Relaxed crystal structures

CsBiMoO6 (Pnma), relaxed in r2SCAN+U:
{"group": "Pnma", "cell": {"a": 7.628, "b": 7.456, "c": 10.456}, "sites": [["Cs", "4c", -0.0025, 0.25, 0.6215], ["Bi", "4a", 0, 0, 0], ["Mo", "4c", 0.2883, 0.25, 0.2388], ["O", "4c", -0.0017, 0.25, 0.9134], ["O", "4c", 0.0072, 0.25, 0.308], ["O", "8d", 0.2026, 0.0709, 0.1274], ["O", "8d", 0.805, 0.0695, 0.1329]]}

Ba4FeMo3O16 (P-4), relaxed in r2SCAN+U:
{"group": "P-4", "cell": {"a": 5.557, "c": 12.84}, "sites": [["Ba", "1b", 0, 0, 0.5], ["Ba", "1c", 0.5, 0.5, 0], ["Ba", "2g", 0, 0.5, 0.7522], ["Fe", "1a", 0, 0, 0], ["Mo", "1d", 0.5, 0.5, 0.5], ["Mo", "2g", 0, 0.5, 0.2498], ["O", "4h", 0.2189, 0.1087, 0.0724], ["O", "4h", 0.7364, 0.6166, 0.5776], ["O", "4h", 0.8847, 0.7387, 0.3266], ["O", "4h", 0.7584, 0.3896, 0.1739]]}

Ca10FeMo9O40 (I-4), relaxed in r2SCAN+U:
{"group": "I-4", "cell": {"a": 11.651, "c": 11.407}, "sites": [["Fe", "2a", 0, 0, 0], ["Mo", "8g", 0.4003, 0.801, 0.0007], ["Mo", "2d", 0, 0.5, 0.75], ["Mo", "8g", 0.0982, 0.2001, 0.2501], ["Ca", "2b", 0, 0, 0.5], ["Ca", "8g", 0.3995, 0.7975, 0.502], ["Ca", "2c", 0, 0.5, 0.25], ["Ca", "8g", 0.1013, 0.1996, 0.7486], ["O", "8g", 0.1169, 0.0143, 0.0805], ["O", "8g", 0.528, 0.8126, 0.0849], ["O", "8g", 0.9279, 0.6117, 0.0846], ["O", "8g", 0.3274, 0.4112, 0.0827], ["O", "8g", 0.7267, 0.2102, 0.0862], ["O", "8g", 0.2247, 0.2106, 0.1629], ["O", "8g", 0.628, 0.011, 0.1657], ["O", "8g", 0.0319, 0.8066, 0.1707], ["O", "8g", 0.4284, 0.611, 0.167], ["O", "8g", 0.8269, 0.411, 0.1638]]}

K16CoMo7O32 (Pm), relaxed in r2SCAN+U:
{"group": "Pm", "cell": {"a": 12.308, "b": 12.037, "c": 7.503, "beta": 115.52}, "sites": [["Co", "1a", 0.1747, 0, 0.2248], ["Mo", "1b", 0.1762, 0.5, 0.2255], ["Mo", "1a", 0.8238, 0, 0.771], ["Mo", "1b", 0.8255, 0.5, 0.7771], ["Mo", "2c", 0.6748, 0.2489, 0.2243], ["Mo", "2c", 0.3238, 0.2494, 0.7767], ["K", "1a", 0.5086, 0, 0.2318], ["K", "1b", 0.509, 0.5, 0.2376], ["K", "1a", 0.4853, 0, 0.7575], ["K", "1b", 0.4909, 0.5, 0.7674], ["K", "2c", 0.0133, 0.2442, 0.2376], ["K", "2c", 0.989, 0.2498, 0.7646], ["K", "1a", 0.8442, 0, 0.2467], ["K", "1b", 0.8457, 0.5, 0.2536], ["K", "1a", 0.1555, 0, 0.7574], ["K", "1b", 0.1559, 0.5, 0.7474], ["K", "2c", 0.3413, 0.242, 0.2545], ["K", "2c", 0.655, 0.2506, 0.7468], ["O", "1a", 0.3216, 0, 0.3639], ["O", "1b", 0.3323, 0.5, 0.3847], ["O", "1a", 0.6667, 0, 0.6162], ["O", "1b", 0.6685, 0.5, 0.6211], ["O", "2c", 0.8315, 0.2472, 0.3813], ["O", "2c", 0.1667, 0.2507, 0.6224], ["O", "1a", 0.0936, 0, 0.3514], ["O", "1b", 0.0878, 0.5, 0.3593], ["O", "1a", 0.9109, 0, 0.6347], ["O", "1b", 0.9131, 0.5, 0.6415], ["O", "2c", 0.5863, 0.2483, 0.3582], ["O", "2c", 0.4114, 0.2462, 0.6412], ["O", "2c", 0.141, 0.1119, 0.0834], ["O", "2c", 0.1437, 0.3796, 0.0756], ["O", "2c", 0.8569, 0.1199, 0.9212], ["O", "2c", 0.8591, 0.3802, 0.9275], ["O", "2c", 0.6406, 0.13, 0.0712], ["O", "2c", 0.6429, 0.3694, 0.0759], ["O", "2c", 0.356, 0.1301, 0.9283], ["O", "2c", 0.3589, 0.3696, 0.926]]}

K16NiMo7O32 (Pm), no spin, relaxed in r2SCAN+U:
{"group": "Pm", "cell": {"a": 12.314, "b": 12.026, "c": 7.501, "beta": 115.45}, "sites": [["Ni", "1a", 0.1743, 0, 0.224], ["Mo", "1b", 0.176, 0.5, 0.2252], ["Mo", "1a", 0.8236, 0, 0.7707], ["Mo", "1b", 0.8256, 0.5, 0.7776], ["Mo", "2c", 0.6747, 0.249, 0.2242], ["Mo", "2c", 0.324, 0.2498, 0.7769], ["K", "1a", 0.5083, 0, 0.2313], ["K", "1b", 0.509, 0.5, 0.2382], ["K", "1a", 0.4859, 0, 0.7587], ["K", "1b", 0.4908, 0.5, 0.7671], ["K", "2c", 0.0133, 0.244, 0.238], ["K", "2c", 0.9886, 0.2499, 0.7639], ["K", "1a", 0.844, 0, 0.2466], ["K", "1b", 0.8458, 0.5, 0.2541], ["K", "1a", 0.1563, 0, 0.758], ["K", "1b", 0.1559, 0.5, 0.7472], ["K", "2c", 0.3415, 0.2422, 0.2549], ["K", "2c", 0.6549, 0.2508, 0.7467], ["O", "1a", 0.3222, 0, 0.366], ["O", "1b", 0.3319, 0.5, 0.3843], ["O", "1a", 0.6668, 0, 0.615], ["O", "1b", 0.6689, 0.5, 0.6216], ["O", "2c", 0.8312, 0.2474, 0.3813], ["O", "2c", 0.1671, 0.2513, 0.6228], ["O", "1a", 0.0926, 0, 0.3522], ["O", "1b", 0.0876, 0.5, 0.3591], ["O", "1a", 0.9115, 0, 0.6352], ["O", "1b", 0.9133, 0.5, 0.6422], ["O", "2c", 0.5861, 0.2485, 0.358], ["O", "2c", 0.4118, 0.2475, 0.6415], ["O", "2c", 0.1405, 0.1125, 0.0804], ["O", "2c", 0.1435, 0.3794, 0.0754], ["O", "2c", 0.8562, 0.12, 0.9208], ["O", "2c", 0.8591, 0.3801, 0.928], ["O", "2c", 0.6407, 0.13, 0.0712], ["O", "2c", 0.6429, 0.3696, 0.0758], ["O", "2c", 0.3564, 0.1302, 0.9278], ["O", "2c", 0.359, 0.3698, 0.9269]]}

Na20CoMo9O40 (I-4), relaxed in r2SCAN+U:
{"group": "I-4", "cell": {"a": 14.301, "c": 9.047}, "sites": [["Co", "2a", 0, 0, 0], ["Mo", "8g", 0.3995, 0.2005, -0.0004], ["Mo", "2c", 0, 0.5, 0.25], ["Mo", "8g", 0.1992, 0.0995, 0.2487], ["Na", "8g", 0.4991, 0.2514, 0.6232], ["Na", "8g", 0.9001, 0.4497, 0.6251], ["Na", "8g", 0.3001, 0.6486, 0.6238], ["Na", "8g", 0.7003, 0.8504, 0.6249], ["Na", "8g", 0.0989, 0.0492, 0.6259], ["O", "8g", 0.0842, 0.0422, 0.8935], ["O", "8g", 0.4896, 0.2458, 0.8854], ["O", "8g", 0.89, 0.4452, 0.8877], ["O", "8g", 0.2911, 0.6449, 0.8863], ["O", "8g", 0.6916, 0.8452, 0.8877], ["O", "8g", 0.2895, 0.1448, 0.3623], ["O", "8g", 0.6909, 0.345, 0.3638], ["O", "8g", 0.0907, 0.5452, 0.3631], ["O", "8g", 0.4908, 0.7458, 0.3636], ["O", "8g", 0.8909, 0.9456, 0.3632]]}

Cs15Na5CoMo9O40 (P1), relaxed in r2SCAN+U:
{"group": "P1", "cell": {"a": 8.234, "b": 10.952, "c": 16.721, "alpha": 109.06, "beta": 90.02, "gamma": 90.02}, "sites": [["Cs", "1a", 0, 0, 0], ["Cs", "1a", 0, 0.5989, 0.198], ["Cs", "1a", 0.3199, 0.1366, 0.5996], ["Cs", "1a", 0.338, 0.3336, 0.9987], ["Cs", "1a", 0.3382, 0.9341, 0.1992], ["Cs", "1a", 0.3392, 0.535, 0.3987], ["Cs", "1a", 0.3391, 0.7365, 0.7992], ["Cs", "1a", 0.6681, 0.4647, 0.5992], ["Cs", "1a", 0.668, 0.6659, 0.9973], ["Cs", "1a", 0.6688, 0.2671, 0.2001], ["Cs", "1a", 0.6702, 0.8743, 0.4035], ["Cs", "1a", 0.6725, 0.0711, 0.7921], ["Cs", "1a", 0.992, 0.2013, 0.4056], ["Cs", "1a", 0.9919, 0.3965, 0.7934], ["Cs", "1a", 0.9937, 0.8131, 0.5987], ["Na", "1a", 0.1648, 0.666, 0.9975], ["Na", "1a", 0.1661, 0.2671, 0.2005], ["Na", "1a", 0.1731, 0.4773, 0.5993], ["Na", "1a", 0.1783, 0.0679, 0.8024], ["Na", "1a", 0.1788, 0.8628, 0.3948], ["Co", "1a", 0.8951, 0.1375, 0.5998], ["Mo", "1a", 0.4275, 0.4032, 0.7989], ["Mo", "1a", 0.4275, 0.2023, 0.4], ["Mo", "1a", 0.4298, 0.8038, 0.5986], ["Mo", "1a", 0.4354, 0.0007, 0.0002], ["Mo", "1a", 0.4352, 0.5995, 0.1978], ["Mo", "1a", 0.904, 0.3318, 0.9965], ["Mo", "1a", 0.9041, 0.9348, 0.2021], ["Mo", "1a", 0.9055, 0.5368, 0.4004], ["Mo", "1a", 0.9053, 0.7364, 0.7974], ["O", "1a", 0.3494, 0.5232, 0.8901], ["O", "1a", 0.35, 0.3238, 0.4908], ["O", "1a", 0.352, 0.4329, 0.7073], ["O", "1a", 0.3527, 0.8335, 0.5073], ["O", "1a", 0.3541, 0.0495, 0.4001], ["O", "1a", 0.354, 0.2317, 0.308], ["O", "1a", 0.3542, 0.9251, 0.69], ["O", "1a", 0.3549, 0.8493, 0.9987], ["O", "1a", 0.3564, 0.1227, 0.0902], ["O", "1a", 0.3561, 0.4491, 0.1991], ["O", "1a", 0.3564, 0.6313, 0.1075], ["O", "1a", 0.3566, 0.2494, 0.7982], ["O", "1a", 0.3576, 0.6509, 0.5989], ["O", "1a", 0.3662, 0.7227, 0.2901], ["O", "1a", 0.368, 0.0321, 0.9076], ["O", "1a", 0.6404, 0.2049, 0.4015], ["O", "1a", 0.6402, 0.4082, 0.8003], ["O", "1a", 0.6424, 0.806, 0.5981], ["O", "1a", 0.6479, 0.5938, 0.1937], ["O", "1a", 0.648, 0.998, 0.0051], ["O", "1a", 0.6911, 0.3281, 0.993], ["O", "1a", 0.6913, 0.9362, 0.2069], ["O", "1a", 0.6924, 0.5383, 0.4008], ["O", "1a", 0.6923, 0.7385, 0.7964], ["O", "1a", 0.6972, 0.1371, 0.6046], ["O", "1a", 0.966, 0.0252, 0.5145], ["O", "1a", 0.9673, 0.2781, 0.5986], ["O", "1a", 0.9721, 0.1089, 0.684], ["O", "1a", 0.9742, 0.8131, 0.1094], ["O", "1a", 0.976, 0.3027, 0.089], ["O", "1a", 0.977, 0.4852, 0.9977], ["O", "1a", 0.9773, 0.7048, 0.8889], ["O", "1a", 0.9783, 0.0865, 0.2008], ["O", "1a", 0.9789, 0.414, 0.3093], ["O", "1a", 0.9805, 0.5064, 0.4919], ["O", "1a", 0.9804, 0.6142, 0.7063], ["O", "1a", 0.9827, 0.6881, 0.3994], ["O", "1a", 0.9839, 0.8883, 0.7983], ["O", "1a", 0.9852, 0.2112, 0.9062], ["O", "1a", 0.9861, 0.9035, 0.2921]]}

Sr12CoMo11O48 (C2), relaxed in r2SCAN+U:
{"group": "C2", "cell": {"a": 17.11, "b": 11.99, "c": 10.782, "beta": 108.36}, "sites": [["Co", "2a", 0, 0.002, 0], ["Mo", "2b", 0, 0.0004, 0.5], ["Mo", "4c", 0.3337, -0.0007, 0.1676], ["Mo", "4c", 0.3326, 0.0004, 0.6669], ["Mo", "4c", 0.1671, 0.2508, 0.0852], ["Mo", "4c", 0.1668, 0.2498, 0.585], ["Mo", "4c", 0.4994, 0.2485, 0.2495], ["Sr", "2a", 0, 0.4996, 0], ["Sr", "2b", 0, 0.4989, 0.5], ["Sr", "4c", 0.334, 0.4989, 0.1639], ["Sr", "4c", 0.334, 0.5016, 0.6686], ["Sr", "4c", 0.1664, 0.75, 0.0818], ["Sr", "4c", 0.1664, 0.7505, 0.5822], ["Sr", "4c", 0.5006, 0.7498, 0.2488], ["O", "4c", 0.0485, 0.0771, 0.9154], ["O", "4c", 0.0454, 0.0818, 0.4033], ["O", "4c", 0.38, 0.0809, 0.0726], ["O", "4c", 0.3794, 0.0825, 0.5728], ["O", "4c", 0.7132, 0.0815, 0.2369], ["O", "4c", 0.712, 0.0811, 0.7367], ["O", "4c", 0.9215, 0.9283, 0.9016], ["O", "4c", 0.9211, 0.9187, 0.3924], ["O", "4c", 0.2554, 0.9175, 0.0587], ["O", "4c", 0.2543, 0.919, 0.5572], ["O", "4c", 0.5884, 0.919, 0.2248], ["O", "4c", 0.5875, 0.9174, 0.7242], ["O", "4c", 0.2129, 0.1675, 0.9905], ["O", "4c", 0.2131, 0.1677, 0.4904], ["O", "4c", 0.5458, 0.1693, 0.1525], ["O", "4c", 0.5449, 0.1672, 0.6521], ["O", "4c", 0.8797, 0.1685, 0.3196], ["O", "4c", 0.8771, 0.1729, 0.8147], ["O", "4c", 0.0875, 0.3303, 0.975], ["O", "4c", 0.0883, 0.3306, 0.4749], ["O", "4c", 0.4186, 0.327, 0.1431], ["O", "4c", 0.4219, 0.3333, 0.6462], ["O", "4c", 0.7544, 0.3317, 0.3068], ["O", "4c", 0.7539, 0.3332, 0.808]]}

Ba12CoMo11O48 (C2), relaxed in r2SCAN+U:
{"group": "C2", "cell": {"a": 17.701, "b": 12.777, "c": 11.197, "beta": 108.43}, "sites": [["Co", "2a", 0, 0.0006, 0], ["Mo", "2b", 0, 0.001, 0.5], ["Mo", "4c", 0.3332, -0.0006, 0.1674], ["Mo", "4c", 0.3321, 0.0005, 0.6667], ["Mo", "4c", 0.1678, 0.2522, 0.0853], ["Mo", "4c", 0.1666, 0.2494, 0.5844], ["Mo", "4c", 0.4994, 0.2483, 0.2499], ["Ba", "2a", 0, 0.4997, 0], ["Ba", "2b", 0, 0.4986, 0.5], ["Ba", "4c", 0.3361, 0.4997, 0.1643], ["Ba", "4c", 0.3348, 0.5014, 0.6701], ["Ba", "4c", 0.1657, 0.7496, 0.0826], ["Ba", "4c", 0.1665, 0.7505, 0.5822], ["Ba", "4c", 0.5007, 0.75, 0.2474], ["O", "4c", 0.0368, 0.0733, 0.9093], ["O", "4c", 0.0398, 0.0781, 0.4025], ["O", "4c", 0.3733, 0.0769, 0.0708], ["O", "4c", 0.3737, 0.0783, 0.5722], ["O", "4c", 0.7084, 0.0774, 0.2366], ["O", "4c", 0.706, 0.0772, 0.7353], ["O", "4c", 0.9269, 0.9287, 0.9088], ["O", "4c", 0.9223, 0.9232, 0.4015], ["O", "4c", 0.2546, 0.9226, 0.0688], ["O", "4c", 0.2549, 0.9233, 0.5657], ["O", "4c", 0.5905, 0.9224, 0.234], ["O", "4c", 0.5889, 0.9215, 0.7344], ["O", "4c", 0.2064, 0.1723, 0.9887], ["O", "4c", 0.2075, 0.1711, 0.4894], ["O", "4c", 0.5398, 0.1717, 0.1527], ["O", "4c", 0.5389, 0.1714, 0.6508], ["O", "4c", 0.8746, 0.1728, 0.3195], ["O", "4c", 0.8703, 0.1778, 0.8136], ["O", "4c", 0.0894, 0.3282, 0.9851], ["O", "4c", 0.0894, 0.3265, 0.4832], ["O", "4c", 0.4196, 0.3227, 0.152], ["O", "4c", 0.4231, 0.3285, 0.6547], ["O", "4c", 0.7557, 0.3272, 0.3165], ["O", "4c", 0.7536, 0.3301, 0.8183]]}

K16CoMo7O32 (Pm), relaxed in r2SCAN+U:
{"group": "Pm", "cell": {"a": 7.784, "b": 12.492, "c": 10.58, "beta": 90.27}, "sites": [["Co", "1a", 0.2233, 0, 0.4034], ["Mo", "1b", 0.2057, 0.5, 0.4108], ["Mo", "1a", 0.704, 0, 0.0836], ["Mo", "1b", 0.7204, 0.5, 0.0891], ["Mo", "2c", 0.7868, 0.2529, 0.5847], ["Mo", "2c", 0.291, 0.2449, 0.9089], ["K", "1a", 0.666, 0, 0.4252], ["K", "1b", 0.6641, 0.5, 0.4235], ["K", "1a", 0.164, 0, 0.0897], ["K", "1b", 0.1709, 0.5, 0.0644], ["K", "2c", 0.3313, 0.2333, 0.5543], ["K", "2c", 0.8373, 0.2549, 0.9332], ["K", "1a", 1.0204, 0, 0.6964], ["K", "1b", 1.0132, 0.5, 0.717], ["K", "1a", 0.5163, 0, 0.7785], ["K", "1b", 0.5102, 0.5, 0.7884], ["K", "2c", -0.0069, 0.2402, 0.284], ["K", "2c", 0.4918, 0.2559, 0.2118], ["O", "1a", 0.0153, 0, 0.4248], ["O", "1b", -0.0104, 0.5, 0.4582], ["O", "1a", 0.4868, 0, 0.0367], ["O", "1b", 0.4981, 0.5, 0.0589], ["O", "2c", 1.0051, 0.2504, 0.5433], ["O", "2c", 0.51, 0.2505, 0.9502], ["O", "1a", 0.3245, 0, 0.5417], ["O", "1b", 0.341, 0.5, 0.5467], ["O", "1a", 0.8376, 0, 0.9478], ["O", "1b", 0.8375, 0.5, 0.9457], ["O", "2c", 0.6576, 0.2713, 0.4473], ["O", "2c", 0.1649, 0.2217, 0.0464], ["O", "2c", 0.2851, 0.107, 0.3245], ["O", "2c", 0.2506, 0.3851, 0.318], ["O", "2c", 0.7504, 0.1143, 0.177], ["O", "2c", 0.7775, 0.3843, 0.1763], ["O", "2c", 0.7307, 0.1284, 0.653], ["O", "2c", 0.7466, 0.3567, 0.6944], ["O", "2c", 0.2533, 0.1434, 0.7954], ["O", "2c", 0.2272, 0.3692, 0.844]]}
